Relaxed structures from a DFT study of these cases:
- bis(ethylbenzene)molybdenum adsorbed on a full inhibitor layer of butanal (bound by butanal → C4H7O* + ½ H2; 5.9 per nm²) on bare Mo(110)
- the reaction Mo(PhEt)2 → C16H19Mo* + H* (by C-H scission; Mo(PhEt)2 = bis(ethylbenzene)molybdenum) at a full inhibitor layer of butanal (bound by butanal → C4H7O* + ½ H2; 5.9 per nm²) on bare Mo(110)
- the reaction [C4H7O]* + Mo(PhEt)2 → [C4H7O]Mo(PhEt)* + PhEt (Mo(PhEt)2 = bis(ethylbenzene)molybdenum) at a full inhibitor layer of butanal (bound by butanal → C4H7O* + ½ H2; 5.9 per nm²) on bare Mo(110)
- the reaction Mo(PhEt)2 → Mo(PhEt)* + PhEt* (Mo(PhEt)2 = bis(ethylbenzene)molybdenum) at a full inhibitor layer of butanal (bound by butanal → C4H7O* + ½ H2; 5.9 per nm²) on bare Mo(110)
- bis(ethylbenzene)molybdenum adsorbed on a full inhibitor layer of butanal (bound by butanal → C4H7O* + ½ H2; 5.9 per nm²), less one molecule per cell, on bare Mo(110)
- the reaction Mo(PhEt)2 → C16H19Mo* + H* (by C-H scission; Mo(PhEt)2 = bis(ethylbenzene)molybdenum) at a full inhibitor layer of butanal (bound by butanal → C4H7O* + ½ H2; 5.9 per nm²), less one molecule per cell, on bare Mo(110)
- the reaction [C4H7O]* + Mo(PhEt)2 → [C4H7O]Mo(PhEt)* + PhEt (Mo(PhEt)2 = bis(ethylbenzene)molybdenum) at a full inhibitor layer of butanal (bound by butanal → C4H7O* + ½ H2; 5.9 per nm²), less one molecule per cell, on bare Mo(110)
- the reaction Mo(PhEt)2 → Mo(PhEt)* + PhEt* (Mo(PhEt)2 = bis(ethylbenzene)molybdenum) at a full inhibitor layer of butanal (bound by butanal → C4H7O* + ½ H2; 5.9 per nm²), less one molecule per cell, on bare Mo(110)

They can include metastable forms and reference structures, such as a clean host or a free molecule. Learned potentials proposed many of the starting structures, and made any amorphous part.

A slab (C44H73Mo89O9, net moment 1 μB), relaxed in r2SCAN+rVV10 with the first 44 atoms held:
215
Lattice="12.9631 0 0 -6.1003 11.8623 0 0 0 32.5" pbc="T T F"
Mo 6.482 0 6
Mo 9.15 0.539 6
Mo 11.819 1.078 6
Mo 1.525 1.618 6
Mo 4.194 2.157 6
Mo 6.863 2.696 6
Mo 9.532 3.235 6
Mo -0.762 3.774 6
Mo 1.906 4.314 6
Mo 4.575 4.853 6
Mo 7.244 5.392 6
Mo -3.05 5.931 6
Mo -0.381 6.47 6
Mo 2.288 7.01 6
Mo 4.957 7.549 6
Mo 7.625 8.088 6
Mo -2.669 8.627 6
Mo 0 9.166 6
Mo 2.669 9.706 6
Mo 5.338 10.245 6
Mo -4.957 10.784 6
Mo -2.288 11.323 6
Mo 0 0 8.223
Mo 2.669 0.539 8.223
Mo 5.338 1.078 8.223
Mo 8.007 1.618 8.223
Mo 10.676 2.157 8.223
Mo 0.381 2.696 8.223
Mo 3.05 3.235 8.223
Mo 5.719 3.774 8.223
Mo 8.388 4.314 8.223
Mo -1.906 4.853 8.223
Mo 0.763 5.392 8.223
Mo 3.431 5.931 8.223
Mo 6.1 6.47 8.223
Mo 8.769 7.01 8.223
Mo -1.525 7.549 8.223
Mo 1.144 8.088 8.223
Mo 3.813 8.627 8.223
Mo 6.482 9.166 8.223
Mo -3.813 9.706 8.223
Mo -1.144 10.245 8.223
Mo 1.525 10.784 8.223
Mo 4.194 11.323 8.223
Mo 1.523 1.595 10.449
Mo 4.18 2.165 10.432
Mo 9.552 3.225 10.387
Mo 2.288 7.025 10.414
Mo 0.005 9.171 10.426
Mo 5.328 10.247 10.427
Mo -4.958 10.767 10.416
Mo -2.299 11.329 10.44
Mo 0.365 11.859 10.45
Mo 9.121 0.519 10.488
Mo 11.824 1.062 10.468
Mo 6.868 2.693 10.503
Mo -0.755 3.759 10.465
Mo 1.903 4.301 10.479
Mo 4.594 4.857 10.503
Mo 7.244 5.403 10.499
Mo 9.914 5.919 10.47
Mo -0.386 6.457 10.477
Mo 4.95 7.538 10.468
Mo 7.617 8.086 10.459
Mo -2.684 8.611 10.476
Mo 2.686 9.706 10.464
Mo 10.649 2.17 12.518
Mo -0.031 0.09 12.63
Mo 2.677 0.531 12.569
Mo 7.962 1.721 12.623
Mo 2.987 3.17 12.596
Mo 8.488 4.277 12.618
Mo 0.811 5.424 12.594
Mo 3.385 5.989 12.646
Mo -1.425 7.581 12.596
Mo 1.098 8.032 12.571
Mo 3.724 8.58 12.604
Mo 6.475 9.114 12.569
Mo -3.812 9.688 12.623
Mo -1.179 10.186 12.603
Mo 5.289 1.091 12.668
Mo 5.558 3.807 12.702
Mo -1.95 4.756 12.694
Mo 6.207 6.542 12.711
Mo 8.806 7.013 12.745
Mo 1.509 10.707 12.66
Mo 4.214 11.342 12.699
Mo 0.383 2.666 12.753
O 7.132 0.421 14.08
O 3.823 4.413 14.134
O -2.437 6.496 14.098
O -0.133 4.369 14.194
O 3.051 10.251 14.193
O 10.359 0.88 14.258
O 6.302 5.049 14.257
O -4.085 8.603 14.355
C 11.569 0.242 14.505
H -0.67 10.5 14.52
C -1.167 11.539 14.525
C 7.633 4.801 14.573
C 7.612 9.112 14.579
C 5.923 0.692 14.711
C -0.215 1.111 14.652
C 7.99 3.397 14.708
C 6.524 8.149 14.652
H -0.608 2.14 14.765
H 7.087 2.794 14.842
H 6.96 7.147 14.8
H -3.286 11.392 14.803
H 5.392 11.308 15.242
H 8.052 5.497 15.301
H 7.596 9.953 15.272
C 0.443 4.335 15.44
H 1.494 4.617 15.439
C -2.379 11.57 15.415
C 4.082 4.421 15.48
C -2.2 6.47 15.453
H 4.595 7.75 15.519
C 2.909 10.593 15.512
H 5.973 1.357 15.569
H 5.089 9.416 15.617
H 9.5 2.166 15.654
H 9.816 3.893 15.7
H -1.194 6.142 15.69
C 5.462 8.395 15.707
H -4.873 11.738 15.685
H 3.618 0.705 15.844
C 9.026 3.138 15.787
H 4.628 5.301 15.803
H 0.95 9.924 15.771
C 0.652 0.78 15.863
H 3.178 2.606 15.909
H 3.769 11.087 15.944
H 1.382 1.584 15.978
H 8.892 7.125 16.149
H -2.31 9.511 16.088
C 1.809 10.406 16.233
C 3.741 3.443 16.315
H 2.151 6.623 16.274
C -3.089 6.746 16.406
H -1.219 3.646 16.516
C -2.348 10.516 16.515
C -0.172 3.938 16.555
H 0.088 7.904 16.809
H 2.535 8.203 16.865
C 6.006 8.173 17.119
H -3.24 10.579 17.145
C -0.137 0.592 17.163
C 8.385 3.213 17.172
C 2.114 7.241 17.183
H -1.472 10.657 17.156
H 6.168 11.514 17.162
H 12.106 1.398 17.318
H 7.656 2.406 17.3
H 7.856 4.161 17.31
H 6.323 7.133 17.254
H 6.877 8.809 17.301
C 0.667 7.427 17.602
C 1.667 10.869 17.649
H 9.373 0.474 17.71
H 5.375 1.643 17.714
H 0.852 11.608 17.688
C 4.115 3.425 17.766
H 0.206 6.463 17.813
H 1.071 2.812 17.867
C 0.569 3.787 17.852
H 4.933 4.134 17.944
H 1.371 4.527 17.9
H 4.034 6.448 17.921
C -2.794 6.525 17.853
H 5.257 8.395 17.883
H 0.533 0.565 18.027
H 9.127 3.121 17.971
H -1.769 6.169 17.957
H 3.693 1.325 18.134
H 9.534 5.71 18.222
C 3.007 6.647 18.215
C 4.514 2.036 18.261
H 1.318 10.035 18.269
H 3.732 10.736 18.304
C 2.92 11.468 18.272
H 3.283 3.778 18.384
H 0.578 8.04 18.503
H -2.309 8.546 18.477
H -4.024 8.152 18.601
C -3.014 7.753 18.732
H -1.13 3.164 19.055
C -0.307 3.882 19.096
H 7.491 5.782 19.069
H -0.745 4.874 19.215
H 4.77 2.065 19.322
H 2.722 11.792 19.295
H 6.958 3.371 19.524
C 2.677 6.335 19.469
H -2.887 7.504 19.788
H 1.681 6.47 19.883
H 0.277 3.669 19.994
C 7.276 5.454 20.077
C 6.972 4.084 20.338
O 3.565 5.802 20.338
H 7.341 7.461 20.924
Mo 5.291 5.347 20.967
C 7.194 6.41 21.135
C 6.581 3.677 21.646
H 6.266 2.655 21.819
C 6.801 5.99 22.441
C 6.47 4.627 22.706
H 6.642 6.73 23.216
H 5.331 3.36 23.984
C 6.028 4.199 24.075
H 7.761 2.964 24.504
H 5.478 5.016 24.551
C 7.212 3.792 24.954
H 7.908 4.625 25.073
H 6.878 3.482 25.946

A slab (C48H76Mo89O8), relaxed in r2SCAN+rVV10 with the first 44 atoms held:
221
Lattice="12.9631 0 0 -6.1003 11.8623 0 0 0 32.5" pbc="T T F"
Mo 6.482 0 6
Mo 9.15 0.539 6
Mo 11.819 1.078 6
Mo 1.525 1.618 6
Mo 4.194 2.157 6
Mo 6.863 2.696 6
Mo 9.532 3.235 6
Mo -0.762 3.774 6
Mo 1.906 4.314 6
Mo 4.575 4.853 6
Mo 7.244 5.392 6
Mo -3.05 5.931 6
Mo -0.381 6.47 6
Mo 2.288 7.01 6
Mo 4.957 7.549 6
Mo 7.625 8.088 6
Mo -2.669 8.627 6
Mo 0 9.166 6
Mo 2.669 9.706 6
Mo 5.338 10.245 6
Mo -4.957 10.784 6
Mo -2.288 11.323 6
Mo 0 0 8.223
Mo 2.669 0.539 8.223
Mo 5.338 1.078 8.223
Mo 8.007 1.618 8.223
Mo 10.676 2.157 8.223
Mo 0.381 2.696 8.223
Mo 3.05 3.235 8.223
Mo 5.719 3.774 8.223
Mo 8.388 4.314 8.223
Mo -1.906 4.853 8.223
Mo 0.763 5.392 8.223
Mo 3.431 5.931 8.223
Mo 6.1 6.47 8.223
Mo 8.769 7.01 8.223
Mo -1.525 7.549 8.223
Mo 1.144 8.088 8.223
Mo 3.813 8.627 8.223
Mo 6.482 9.166 8.223
Mo -3.813 9.706 8.223
Mo -1.144 10.245 8.223
Mo 1.525 10.784 8.223
Mo 4.194 11.323 8.223
Mo 1.518 1.585 10.437
Mo 4.177 2.167 10.429
Mo 9.543 3.228 10.381
Mo 9.9 5.91 10.421
Mo 2.293 7.028 10.433
Mo -2.647 8.613 10.446
Mo 0.005 9.188 10.406
Mo -4.96 10.763 10.417
Mo 6.472 0 10.46
Mo 9.127 0.521 10.495
Mo 11.819 1.061 10.462
Mo 6.866 2.692 10.508
Mo -0.751 3.768 10.466
Mo 1.901 4.308 10.472
Mo 4.6 4.853 10.491
Mo 7.251 5.392 10.495
Mo -0.375 6.461 10.475
Mo 4.965 7.557 10.486
Mo 7.644 8.097 10.459
Mo 2.676 9.726 10.472
Mo 5.326 10.237 10.458
Mo -2.304 11.319 10.455
Mo 2.662 0.527 12.547
Mo 10.635 2.157 12.519
Mo -1.506 7.532 12.511
Mo -0.033 0.078 12.619
Mo 7.953 1.768 12.622
Mo 2.965 3.153 12.574
Mo -1.909 4.759 12.633
Mo 3.42 5.936 12.606
Mo 8.818 6.993 12.639
Mo 1.153 8.042 12.614
Mo 6.547 9.109 12.645
Mo -1.152 10.198 12.584
Mo 5.264 1.084 12.692
Mo 5.57 3.825 12.709
Mo 8.528 4.317 12.678
Mo 0.778 5.448 12.675
Mo 6.26 6.539 12.689
Mo 3.801 8.557 12.67
Mo -3.822 9.637 12.698
Mo 1.522 10.734 12.682
Mo 0.408 2.673 12.75
Mo 4.227 11.364 12.764
O 7.031 0.485 14.036
O -0.335 4.349 14.133
O 3.848 4.337 14.063
O 10.436 0.977 14.293
O 6.264 5.135 14.277
O 3.652 7.222 14.314
O 2.972 10.583 14.322
O -3.864 8.325 14.368
C 11.623 0.307 14.543
H -0.609 10.487 14.478
C -1.188 11.49 14.55
C -0.14 1.158 14.618
C 7.587 4.806 14.602
C 1.226 6.978 14.631
C 2.42 7.805 14.574
C 7.931 9.02 14.628
C 5.849 0.692 14.735
H -0.533 2.183 14.743
H 6.801 2.899 14.679
C 7.801 3.358 14.682
C 6.673 8.274 14.745
H 1.502 5.919 14.813
H 6.894 7.221 14.953
H -3.278 11.248 14.958
H 2.495 8.619 15.288
H 4.756 9.153 15.308
H 5.436 11.406 15.316
C 3.824 4.382 15.431
H 8.024 5.457 15.364
H 0.006 8.545 15.407
H -4.882 9.822 15.355
C -0.281 4.297 15.502
H -0.757 6.979 15.498
C -2.341 11.393 15.518
H 5.915 1.333 15.611
H 3.514 2.363 15.612
C 0.2 7.494 15.634
C 2.88 10.917 15.629
H 1.682 1.445 15.69
H -2.257 4.856 15.736
H -5.014 11.664 15.734
C 0.775 0.846 15.788
H 8.653 1.716 15.756
C 8.601 2.803 15.847
H 9.637 3.144 15.816
H 3.972 5.38 15.823
C 5.678 8.813 15.778
H 0.695 4.007 15.89
H 0.885 10.382 15.915
H -2.2 9.287 16.033
H 3.655 0.478 16.052
H 3.789 11.315 16.064
C 3.632 3.291 16.165
C -1.349 4.541 16.253
H 6.112 9.699 16.263
H 5.152 6.81 16.373
C 1.785 10.768 16.38
C -2.205 10.259 16.532
C 5.34 7.776 16.842
C 0.682 7.367 17.079
H -1.284 10.361 17.113
C 0.137 1.092 17.154
H 6.911 2.817 17.217
C 7.947 3.169 17.182
H 1.649 7.86 17.207
H -3.048 10.276 17.228
H 12.224 0.454 17.308
H -0.19 2.126 17.257
H 7.921 4.252 17.336
H 0.799 6.317 17.362
H 4.441 8.058 17.4
H 6.158 7.658 17.556
C 3.591 3.239 17.657
C -1.403 4.422 17.739
H -0.019 7.832 17.777
C 1.679 11.175 17.816
H 7.012 0.096 17.901
H 9.458 0.689 17.922
H 0.85 0.879 17.957
H 4.299 2.473 18.002
H 8.481 2.722 18.024
H 2.605 2.871 17.974
H 11.068 3.475 18.006
H 9.753 5.569 17.985
H 8.546 8.318 18.007
H 4.897 4.913 18.097
H 3.186 5.339 18.06
H -1.749 6.532 18.136
H -0.39 4.364 18.151
C 3.894 4.559 18.353
C -2.189 5.563 18.37
H 1.286 10.333 18.402
H 3.746 10.905 18.411
C 2.972 11.673 18.446
H 7.291 6.336 18.878
H 5.31 9.533 18.941
C 8.67 8.01 19.04
H 3.84 4.449 19.437
H 8.921 0.08 19.493
H -2.248 5.469 19.456
C 7.961 6.884 19.534
H 4.578 7.116 19.533
H -2.879 9.583 19.527
H 2.769 8.848 19.559
H 6.823 11.385 19.645
C -3.417 8.717 19.896
H 2.134 7.26 19.995
C 5.628 9.604 19.974
H 8.491 3.847 20.079
C 2.807 8.059 20.313
C 6.497 10.651 20.372
C 4.236 7.542 20.479
H 6.455 5.122 20.827
C 8.112 6.455 20.877
C 5.189 8.624 20.906
Mo 7.472 8.65 20.863
C 8.255 3.968 21.138
H 4.261 6.733 21.216
C -3.268 8.312 21.244
H 2.428 8.476 21.249
C 7.406 5.221 21.36
H 7.733 3.07 21.475
H 9.199 4.037 21.683
C 8.982 7.185 21.729
C 6.959 10.717 21.707
H -2.61 8.862 21.906
H -5.318 11.5 22.006
C 5.659 8.705 22.242
H 7.168 5.33 22.422
C 6.548 9.736 22.642
H 9.094 6.878 22.763
H 5.355 7.949 22.957
H 6.914 9.771 23.661

A slab (C48H76Mo89O8), relaxed in r2SCAN+rVV10 with the first 44 atoms held:
221
Lattice="12.9631 0 0 -6.1003 11.8623 0 0 0 32.5" pbc="T T F"
Mo 6.482 0 6
Mo 9.15 0.539 6
Mo 11.819 1.078 6
Mo 1.525 1.618 6
Mo 4.194 2.157 6
Mo 6.863 2.696 6
Mo 9.532 3.235 6
Mo -0.762 3.774 6
Mo 1.906 4.314 6
Mo 4.575 4.853 6
Mo 7.244 5.392 6
Mo -3.05 5.931 6
Mo -0.381 6.47 6
Mo 2.288 7.01 6
Mo 4.957 7.549 6
Mo 7.625 8.088 6
Mo -2.669 8.627 6
Mo 0 9.166 6
Mo 2.669 9.706 6
Mo 5.338 10.245 6
Mo -4.957 10.784 6
Mo -2.288 11.323 6
Mo 0 0 8.223
Mo 2.669 0.539 8.223
Mo 5.338 1.078 8.223
Mo 8.007 1.618 8.223
Mo 10.676 2.157 8.223
Mo 0.381 2.696 8.223
Mo 3.05 3.235 8.223
Mo 5.719 3.774 8.223
Mo 8.388 4.314 8.223
Mo -1.906 4.853 8.223
Mo 0.763 5.392 8.223
Mo 3.431 5.931 8.223
Mo 6.1 6.47 8.223
Mo 8.769 7.01 8.223
Mo -1.525 7.549 8.223
Mo 1.144 8.088 8.223
Mo 3.813 8.627 8.223
Mo 6.482 9.166 8.223
Mo -3.813 9.706 8.223
Mo -1.144 10.245 8.223
Mo 1.525 10.784 8.223
Mo 4.194 11.323 8.223
Mo 1.517 1.587 10.437
Mo 4.176 2.169 10.424
Mo 9.544 3.226 10.379
Mo 9.897 5.914 10.415
Mo 2.294 7.023 10.439
Mo -2.649 8.616 10.446
Mo 0.004 9.19 10.404
Mo -4.959 10.766 10.423
Mo 6.474 0 10.454
Mo 9.132 0.518 10.493
Mo 11.821 1.06 10.466
Mo 6.874 2.696 10.498
Mo -0.751 3.769 10.465
Mo 1.898 4.308 10.476
Mo 4.602 4.855 10.493
Mo 7.25 5.393 10.498
Mo -0.376 6.462 10.474
Mo 4.96 7.554 10.492
Mo 7.64 8.096 10.464
Mo 2.678 9.723 10.472
Mo 5.327 10.234 10.46
Mo -2.305 11.322 10.455
Mo 10.636 2.145 12.519
Mo -1.514 7.539 12.508
Mo -0.022 0.084 12.628
Mo 2.678 0.523 12.57
Mo 7.965 1.758 12.614
Mo 2.958 3.16 12.566
Mo -1.918 4.763 12.616
Mo 3.409 5.923 12.623
Mo 8.822 7.003 12.64
Mo 1.146 8.053 12.604
Mo -1.153 10.212 12.573
Mo 5.284 1.111 12.658
Mo 5.561 3.822 12.714
Mo 8.533 4.318 12.671
Mo 0.763 5.451 12.685
Mo 6.256 6.538 12.699
Mo 3.793 8.546 12.688
Mo 6.537 9.105 12.651
Mo -3.826 9.635 12.693
Mo 1.521 10.73 12.679
Mo 0.402 2.677 12.758
Mo 4.233 11.354 12.761
O 7.042 0.474 14.035
O 3.871 4.276 14.084
O -0.392 4.369 14.147
O 10.444 0.947 14.292
O 6.305 5.103 14.265
O 3.613 7.198 14.332
O 2.979 10.569 14.312
O -3.868 8.352 14.378
C 11.647 0.304 14.544
H -0.787 10.544 14.513
C -1.25 11.602 14.497
C -0.147 1.198 14.63
C 7.623 4.775 14.614
C 1.169 7.044 14.628
C 2.401 7.811 14.584
C 7.909 9.025 14.631
C 5.856 0.738 14.702
H -0.59 2.211 14.705
H 6.874 2.843 14.657
C 7.856 3.332 14.681
C 6.67 8.245 14.748
H 1.383 5.971 14.813
H -3.379 11.537 14.82
H 6.933 7.192 14.911
H 2.493 8.628 15.292
H -4.926 9.841 15.346
H 5.48 11.399 15.317
C 3.569 4.162 15.414
H -2.462 5.162 15.381
H 8.043 5.427 15.383
H -0.829 7.174 15.443
H 0.04 8.683 15.395
H 4.74 9.022 15.426
C -2.447 11.7 15.401
C -0.523 4.466 15.507
H 5.929 1.374 15.58
H 2.542 4.439 15.633
C 0.157 7.619 15.613
C 2.903 10.874 15.627
H 8.806 1.696 15.685
H 3.596 0.857 15.798
H 1.596 1.638 15.798
C 8.695 2.773 15.817
H 9.709 3.175 15.788
C 5.695 8.7 15.84
C 0.72 0.985 15.861
H 0.867 10.503 15.892
H -5.004 11.822 15.875
H 5.45 3.552 16.031
H 0.365 4.174 16.065
C -1.658 4.877 16.065
H -2.458 9.661 16.143
H 3.843 11.172 16.076
C 4.434 3.766 16.342
H 6.119 9.581 16.344
H 5.03 6.713 16.377
C 1.797 10.789 16.371
C -2.423 10.682 16.537
C 5.439 7.599 16.867
C 0.592 7.441 17.065
H -1.506 10.793 17.125
C -0.03 1.23 17.17
H -0.458 2.237 17.209
C 8.048 3.041 17.177
H 1.576 7.89 17.228
H -3.27 10.821 17.21
H 12.108 0.522 17.285
H 7.078 2.539 17.253
H 7.875 4.107 17.343
H 9.262 6.264 17.331
H 0.662 6.382 17.324
H -2.211 7.194 17.387
H 6.365 7.311 17.375
C -1.92 5.04 17.526
H 4.726 7.926 17.632
H 1.973 3.331 17.689
C 4.122 3.627 17.797
C -2.714 6.318 17.802
H -0.109 7.914 17.758
C 1.727 11.111 17.83
H 10.466 4.184 17.897
H 2.462 5.012 17.947
H 7.117 0.076 17.975
H 9.607 0.482 17.993
H 0.632 1.102 18.032
H 8.669 2.666 17.996
H 8.052 8.678 17.97
H 4.352 2.599 18.112
H -0.979 5.039 18.085
C 2.696 3.974 18.197
H 4.823 4.254 18.362
H 1.282 10.261 18.364
H 3.766 10.649 18.41
C 3.054 11.477 18.478
H 5.995 9.798 18.848
H -2.866 6.482 18.871
C 8.103 9.277 18.873
H 6.584 5.658 19.115
H -2.741 8.92 19.184
H 2.553 3.847 19.271
C 6.94 9.925 19.365
H 11.629 1.036 19.541
H 8.251 5.219 19.451
H 2.917 11.718 19.533
C -3.628 9.417 19.558
H 6.775 3.218 19.676
C 7.264 5.326 19.906
C 6.803 3.976 20.46
C 11.741 0.982 20.624
C 6.987 10.705 20.551
C -3.562 10.201 20.732
H 5.237 6.928 20.803
H 4.877 10.83 20.792
H -0.333 1.556 20.896
H 5.804 4.054 20.894
C 7.321 6.363 20.989
Mo 7.778 8.63 21.044
H 10.873 1.465 21.078
C 5.764 11.393 21.092
H 7.479 3.631 21.245
C -4.73 10.836 21.225
H -2.625 10.298 21.269
H 9.417 6.049 21.436
C 6.151 7.069 21.371
C 8.515 6.578 21.726
H -4.684 11.414 22.143
H 5.803 11.365 22.185
C 6.165 7.951 22.482
C 8.539 7.46 22.836
H 5.265 8.486 22.76
C 7.358 8.138 23.221
H -3.504 7.615 23.388
H 7.373 8.819 24.064

A slab (C32H56Mo88O8), relaxed in r2SCAN+rVV10 with the first 44 atoms held:
184
Lattice="12.9631 0 0 -6.1003 11.8623 0 0 0 27.5" pbc="T T F"
Mo 6.482 0 6
Mo 9.15 0.539 6
Mo 11.819 1.078 6
Mo 1.525 1.618 6
Mo 4.194 2.157 6
Mo 6.863 2.696 6
Mo 9.532 3.235 6
Mo -0.762 3.774 6
Mo 1.906 4.314 6
Mo 4.575 4.853 6
Mo 7.244 5.392 6
Mo -3.05 5.931 6
Mo -0.381 6.47 6
Mo 2.288 7.01 6
Mo 4.957 7.549 6
Mo 7.625 8.088 6
Mo -2.669 8.627 6
Mo 0 9.166 6
Mo 2.669 9.706 6
Mo 5.338 10.245 6
Mo -4.957 10.784 6
Mo -2.288 11.323 6
Mo 0 0 8.223
Mo 2.669 0.539 8.223
Mo 5.338 1.078 8.223
Mo 8.007 1.618 8.223
Mo 10.676 2.157 8.223
Mo 0.381 2.696 8.223
Mo 3.05 3.235 8.223
Mo 5.719 3.774 8.223
Mo 8.388 4.314 8.223
Mo -1.906 4.853 8.223
Mo 0.763 5.392 8.223
Mo 3.431 5.931 8.223
Mo 6.1 6.47 8.223
Mo 8.769 7.01 8.223
Mo -1.525 7.549 8.223
Mo 1.144 8.088 8.223
Mo 3.813 8.627 8.223
Mo 6.482 9.166 8.223
Mo -3.813 9.706 8.223
Mo -1.144 10.245 8.223
Mo 1.525 10.784 8.223
Mo 4.194 11.323 8.223
Mo 1.517 1.588 10.436
Mo 4.176 2.168 10.426
Mo 9.542 3.226 10.382
Mo 9.896 5.912 10.417
Mo 2.295 7.024 10.438
Mo -2.649 8.616 10.444
Mo 0.004 9.19 10.404
Mo -4.958 10.767 10.42
Mo 6.473 0 10.457
Mo 9.131 0.518 10.493
Mo 11.821 1.062 10.464
Mo 6.872 2.694 10.502
Mo -0.752 3.77 10.465
Mo 1.899 4.309 10.474
Mo 4.602 4.854 10.494
Mo 7.249 5.391 10.499
Mo -0.376 6.463 10.473
Mo 4.96 7.554 10.492
Mo 7.639 8.095 10.46
Mo 2.678 9.724 10.471
Mo 5.326 10.235 10.458
Mo -2.304 11.323 10.455
Mo 10.635 2.146 12.521
Mo -1.514 7.538 12.509
Mo -0.02 0.084 12.624
Mo 2.674 0.527 12.565
Mo 7.963 1.756 12.619
Mo 2.959 3.16 12.568
Mo -1.92 4.762 12.619
Mo 3.411 5.925 12.623
Mo 8.822 7.002 12.633
Mo 1.145 8.053 12.603
Mo 6.536 9.108 12.646
Mo -1.154 10.209 12.575
Mo 5.28 1.105 12.673
Mo 5.56 3.817 12.713
Mo 8.532 4.317 12.68
Mo 0.767 5.452 12.68
Mo 6.256 6.539 12.698
Mo 3.788 8.548 12.692
Mo -3.827 9.638 12.686
Mo 1.52 10.732 12.677
Mo 0.404 2.677 12.753
Mo 4.236 11.358 12.757
O 7.04 0.472 14.04
O 3.874 4.28 14.082
O -0.38 4.374 14.138
O 10.454 0.944 14.295
O 6.315 5.097 14.257
O 3.611 7.197 14.335
O 2.987 10.56 14.3
O -3.866 8.347 14.365
C 11.661 0.306 14.543
H -0.725 10.525 14.5
C -1.232 11.564 14.515
C -0.133 1.2 14.622
C 7.624 4.764 14.627
C 1.166 7.035 14.624
C 2.395 7.806 14.586
C 7.913 9.019 14.622
C 5.853 0.719 14.716
H -0.579 2.213 14.691
H 6.87 2.836 14.659
C 7.853 3.324 14.695
C 6.671 8.247 14.735
H 1.387 5.963 14.804
H 6.929 7.191 14.894
H -3.356 11.471 14.862
H 2.483 8.622 15.296
H -4.92 9.833 15.338
H 5.5 11.401 15.315
C 3.588 4.185 15.419
H 8.041 5.419 15.396
H -0.835 7.151 15.44
H 0.031 8.664 15.403
H 4.73 8.968 15.44
C -2.42 11.592 15.442
C -0.478 4.436 15.503
H -2.431 5.104 15.453
H 5.926 1.35 15.597
C 0.15 7.598 15.612
C 2.933 10.854 15.62
H 8.787 1.679 15.693
H 2.574 4.497 15.65
H 1.619 1.643 15.778
C 8.684 2.755 15.831
H 9.702 3.148 15.802
C 5.709 8.703 15.837
H 3.623 0.716 15.915
C 0.737 0.999 15.855
H 0.897 10.501 15.929
H -4.993 11.835 15.882
H 5.459 3.528 16.015
H 0.427 4.136 16.028
H -2.375 9.505 16.013
C -1.604 4.807 16.104
H 3.883 11.133 16.057
C 4.454 3.774 16.338
H 6.11 9.616 16.297
C 1.842 10.772 16.387
H 5.128 6.718 16.467
C -2.368 10.487 16.493
C 5.533 7.631 16.909
C 0.585 7.41 17.064
H -1.455 10.575 17.091
C -0.012 1.277 17.16
H -0.441 2.281 17.167
C 8.044 3.018 17.196
H 1.572 7.849 17.228
H -3.222 10.543 17.172
H 12.128 0.572 17.298
H 7.062 2.539 17.267
H 0.644 6.35 17.319
H 7.9 4.085 17.388
H 6.492 7.389 17.378
H 9.323 6.066 17.458
C -1.835 4.874 17.577
H 2.006 3.406 17.717
H -2.18 7.023 17.664
H 4.847 7.965 17.693
C 4.161 3.661 17.799
H -0.112 7.887 17.758
H 10.592 3.972 17.901
C 1.823 11.067 17.853
H 7.22 0.03 18.037
H 9.703 0.44 17.993
H 0.653 1.183 18.024
H 8.657 2.609 18.004
H 2.529 5.079 17.952
C -2.67 6.096 17.961
H 4.376 2.633 18.123
H -0.881 4.87 18.114
C 2.747 4.041 18.211
H 4.882 4.283 18.346
H 3.885 10.596 18.348
H 1.392 10.208 18.384
C 3.172 11.417 18.466
H -2.849 6.131 19.037
H 2.613 3.929 19.288
H 3.071 11.623 19.532
